Relaxed structures: C2/c SnNb2O6(100) on Cmcm Ta3N5(001)

2 cells of SnNb2O6(100) on 3 of Ta3N5(001), with [01-1] along [310]; the film is strained by +5.0% and +4.7% in the plane and −3.5% along its normal. The learned potential PET-MAD placed the film on the substrate, for up to three pairs of terminations. DFT then relaxed up to 6 Å on each side of the interface, with the rest of the substrate held and the rest of the film rigid, and the same atoms of each slab alone.

The interface (75 N, 24 Nb, 72 O, 12 Sn and 45 Ta atoms), relaxed in r2SCAN+rVV10:
228
Lattice="5.811 5.1202 0 -5.811 5.1202 0 0 0 64" pbc="T T F"
N -1.94 2.02 7.263
N 1.934 2.02 7.263
N -0.003 7.14 7.263
Ta -0.003 1.461 7.528
Ta -1.94 6.581 7.528
Ta 1.934 6.581 7.528
N -1.939 4.817 7.985
N 1.935 4.817 7.985
N -0.002 9.937 7.985
Ta -1.938 3.241 9.088
Ta 1.936 3.241 9.088
Ta -0.001 8.361 9.088
N -0.001 2.507 9.198
N -1.938 7.627 9.198
N 1.936 7.627 9.198
N -1.935 4.658 10.596
N 1.939 4.658 10.596
N 0.002 9.778 10.596
N -1.938 1.987 11
N 1.937 1.987 11
N -0.001 7.107 11
Ta 0.002 1.381 11.197
Ta -1.935 6.501 11.197
Ta 1.939 6.501 11.197
Ta -1.937 3.752 12.41
Ta 1.937 3.752 12.41
Ta 0 8.872 12.41
N 0 3.158 12.55
N -1.937 8.278 12.55
N 1.937 8.278 12.55
N 0 0.482 13.017
N -1.937 5.602 13.017
N 1.937 5.602 13.017
Ta 0 2.016 14.361
N -1.937 2.694 14.361
N 1.937 2.694 14.361
Ta -1.937 7.136 14.361
Ta 1.937 7.136 14.361
N 0 7.814 14.361
N 0 0.482 15.705
N -1.937 5.602 15.705
N 1.937 5.602 15.705
N 0 3.158 16.173
N -1.937 8.278 16.173
N 1.937 8.278 16.173
Ta -1.937 3.752 16.313
Ta 1.937 3.752 16.313
Ta 0 8.872 16.313
Ta 0 1.369 17.546
Ta -1.937 6.489 17.546
Ta 1.937 6.489 17.546
N -1.937 1.963 17.686
N 1.937 1.963 17.686
N 0 7.083 17.686
N -1.937 4.639 18.153
N 1.937 4.639 18.153
N 0 9.759 18.153
N 0 2.426 19.497
Ta -1.937 3.104 19.497
Ta 1.937 3.104 19.497
N -1.937 7.547 19.497
N 1.937 7.547 19.497
Ta 0 8.224 19.497
N -1.937 4.639 20.841
N 1.937 4.639 20.841
N 0 9.759 20.841
N -1.937 1.963 21.309
N 1.937 1.963 21.309
N 0 7.083 21.309
Ta 0 1.369 21.449
Ta -1.937 6.489 21.449
Ta 1.937 6.489 21.449
Ta -1.937 3.752 22.682
Ta 1.937 3.752 22.682
Ta 0 8.872 22.682
N 0 3.158 22.822
N -1.937 8.278 22.822
N 1.937 8.278 22.822
N 0 0.482 23.289
N -1.937 5.602 23.289
N 1.937 5.602 23.289
Ta 0 2.016 24.633
N -1.937 2.694 24.633
N 1.937 2.694 24.633
Ta -1.937 7.136 24.633
Ta 1.937 7.136 24.633
N 0 7.814 24.633
N 0 0.482 25.977
N -1.937 5.602 25.977
N 1.937 5.602 25.977
N 0 3.158 26.445
N -1.937 8.278 26.445
N 1.937 8.278 26.445
Ta -1.937 3.752 26.585
Ta 1.937 3.752 26.585
Ta 0 8.872 26.585
Ta -0.01 1.373 27.802
Ta -1.935 6.48 27.811
Ta 1.951 6.491 27.799
N -1.934 1.97 27.984
N 1.93 1.966 27.978
N 0.009 7.089 27.982
N -1.93 4.636 28.39
N 1.965 4.641 28.41
N -0.032 9.77 28.423
N 0.023 2.437 29.836
Ta 2.003 3.115 29.788
Ta -1.928 3.153 29.843
N -1.934 7.534 29.758
N 1.922 7.573 29.8
Ta -0.075 8.244 29.787
N -1.929 4.753 30.936
N 1.95 4.753 31.022
N -0.017 9.891 31.091
Ta -0.048 1.428 31.621
N -1.948 1.986 31.635
N 2.033 2.031 31.635
Ta 1.953 6.535 31.55
N -0.052 7.206 31.607
Ta -1.905 6.363 31.739
Sn 0.969 9.074 32.867
Sn 1.497 3.853 32.965
O 0.445 0.956 33.623
O 3.484 4.537 33.62
O -1.916 5.385 33.609
O 1.372 6.211 33.552
O -0.217 8.289 34.705
O 2.487 2.608 34.898
O -0.419 3.228 34.916
O -3.198 2.872 34.994
Nb -1.775 4.383 35.172
Nb 4.074 4.157 35.285
Nb 1.263 6.795 35.33
Nb 1.036 1.617 35.362
O -3.743 5.227 36.024
O 4.972 5.748 36.04
O -0.696 5.864 36.043
O 2.151 5.179 36.05
O 0.861 2.638 37.121
O 0.912 7.788 37.136
O -2.013 8.279 37.073
O -1.992 3.248 37.178
Nb -1.119 1.722 37.869
Nb -3.988 4.226 37.896
Nb 1.842 4.241 37.894
Nb -1.073 6.751 37.878
O -5.402 5.257 38.352
O 0.409 5.257 38.352
O -2.476 5.678 38.356
O 3.335 5.678 38.356
O -0.61 2.443 39.507
O -3.47 3.408 39.515
O 2.341 3.408 39.515
O -0.61 7.564 39.507
Sn 1.481 1.826 40.723
Sn -1.538 3.992 40.688
Sn 4.273 3.992 40.688
Sn 1.481 6.946 40.723
O -2.404 2.421 41.9
O 0.541 3.365 41.91
O -2.404 7.541 41.9
O 0.541 8.486 41.91
O -3.401 5.258 43.049
O 2.41 5.258 43.049
O -0.475 0.561 43.059
O -0.475 5.681 43.059
Nb 1.021 4.176 43.523
Nb -1.871 6.74 43.537
Nb 3.94 6.74 43.537
Nb 1.021 9.296 43.523
O 1.954 2.628 44.318
O -0.957 3.185 44.295
O 1.954 7.748 44.318
O -0.957 8.305 44.295
O -2.174 5.741 45.328
O 3.638 5.741 45.328
O -5.069 5.194 45.353
O 0.742 5.194 45.353
Nb 1.648 1.636 46.113
Nb -1.242 4.196 46.127
Nb 4.569 4.196 46.127
Nb 1.648 6.756 46.113
O 0.252 2.697 46.592
O -2.633 3.118 46.595
O 3.178 3.118 46.595
O 0.251 7.817 46.592
O -0.767 5.004 47.746
O 5.044 5.004 47.746
O -3.627 5.968 47.754
O 2.184 5.968 47.754
Sn -1.695 6.552 48.927
Sn 4.116 6.552 48.927
Sn -4.487 4.386 48.962
Sn 1.323 4.386 48.962
O 0.384 0.805 50.149
O -2.561 4.981 50.139
O 3.25 4.981 50.139
O 0.384 5.925 50.149
O 2.253 2.698 51.288
O -0.632 3.121 51.298
O 2.253 7.818 51.288
O -0.632 8.241 51.298
Nb 0.864 1.616 51.763
Nb -2.028 4.18 51.776
Nb 3.783 4.18 51.776
Nb 0.864 6.736 51.763
O -1.1 5.715 52.515
O 4.711 5.715 52.515
O -3.99 5.234 52.61
O 1.821 5.234 52.61
O -2.371 3.123 53.539
O 3.44 3.122 53.539
O 0.516 2.629 53.617
O 0.516 7.749 53.617
Nb -1.332 1.698 54.388
Nb -4.35 4.188 54.388
Nb 1.461 4.188 54.388
Nb -1.332 6.818 54.388
O 0.116 0.202 54.875
O 0.116 5.322 54.875
O -2.62 5.542 54.936
O 3.191 5.542 54.936
O -1.115 2.623 55.941
O -1.115 7.743 55.941
O -3.831 3.525 56.011
O 1.98 3.525 56.011
Sn -2.048 4.335 56.75
Sn 3.763 4.335 56.75

The strained slab of C2/c SnNb2O6(100) alone (24 Nb, 72 O and 12 Sn atoms), relaxed in r2SCAN+rVV10:
108
Lattice="5.811 5.1202 0 -5.811 5.1202 0 0 0 38.4" pbc="T T F"
Sn -4.003 4.002 7.312
Sn 1.807 4.001 7.313
O -2.224 4.829 8.041
O 3.587 4.828 8.041
O -4.922 5.738 8.09
O 0.889 5.738 8.09
O 2.41 2.8 9.104
O -0.307 3.05 9.137
O 2.41 7.921 9.104
O -0.307 8.17 9.138
Nb 1.116 6.644 9.65
Nb 1.116 1.524 9.65
Nb -1.669 4.158 9.652
Nb 4.142 4.158 9.652
O -0.727 5.729 10.409
O 5.084 5.729 10.409
O -3.658 5.222 10.488
O 2.153 5.222 10.488
O -2.032 3.125 11.419
O -2.032 8.245 11.419
O 0.879 2.641 11.517
O 0.879 7.761 11.517
Nb -3.998 4.164 12.245
Nb 1.812 4.164 12.245
Nb -1.066 1.611 12.276
Nb -1.066 6.731 12.276
O -5.39 5.245 12.73
O 0.421 5.245 12.73
O -2.464 5.666 12.733
O 3.347 5.666 12.733
O -0.598 2.432 13.884
O -3.458 3.396 13.892
O 2.353 3.396 13.892
O -0.598 7.552 13.884
Sn 1.493 1.814 15.101
Sn -1.525 3.98 15.065
Sn 4.286 3.98 15.065
Sn 1.493 6.934 15.101
O -2.392 2.409 16.277
O 0.554 3.353 16.287
O -2.392 7.529 16.277
O 0.554 8.474 16.287
O -0.463 0.549 17.437
O -3.388 5.246 17.426
O 2.423 5.246 17.426
O -0.462 5.669 17.437
Nb 1.034 4.164 17.901
Nb -1.858 6.729 17.915
Nb 3.953 6.729 17.915
Nb 1.034 9.284 17.901
O 1.967 2.616 18.695
O -0.944 3.173 18.672
O 1.967 7.736 18.695
O -0.944 8.293 18.672
O -5.056 5.182 19.731
O 0.755 5.182 19.731
O -2.161 5.729 19.705
O 3.65 5.729 19.705
Nb 1.661 1.624 20.49
Nb -1.229 4.184 20.504
Nb 4.582 4.184 20.504
Nb 1.661 6.744 20.49
O 0.264 2.685 20.969
O -2.621 3.106 20.972
O 3.19 3.106 20.972
O 0.264 7.805 20.969
O -0.755 4.992 22.123
O 5.056 4.992 22.123
O -3.615 5.957 22.131
O 2.196 5.957 22.131
Sn -4.475 4.374 23.34
Sn 1.336 4.374 23.34
Sn -1.682 6.54 23.305
Sn 4.129 6.54 23.305
O 0.397 0.793 24.526
O -2.549 4.969 24.516
O 3.262 4.969 24.516
O 0.397 5.914 24.526
O 2.266 2.686 25.665
O -0.619 3.109 25.676
O 2.266 7.806 25.665
O -0.62 8.229 25.676
Nb 0.877 1.604 26.14
Nb 0.877 6.724 26.14
Nb -2.015 4.168 26.154
Nb 3.796 4.168 26.154
O -1.088 5.703 26.892
O 4.723 5.703 26.892
O -3.977 5.222 26.987
O 1.834 5.222 26.987
O -2.358 3.111 27.917
O 3.453 3.111 27.917
O 0.528 2.617 27.995
O 0.528 7.737 27.995
Nb -1.32 1.686 28.765
Nb -4.338 4.176 28.765
Nb 1.473 4.176 28.765
Nb -1.32 6.806 28.765
O 0.128 0.19 29.253
O 0.128 5.31 29.253
O -2.607 5.53 29.313
O 3.204 5.53 29.313
O -1.103 2.611 30.318
O -1.103 7.731 30.318
O -3.818 3.513 30.389
O 1.993 3.513 30.389
Sn -2.035 4.323 31.127
Sn 3.776 4.323 31.127
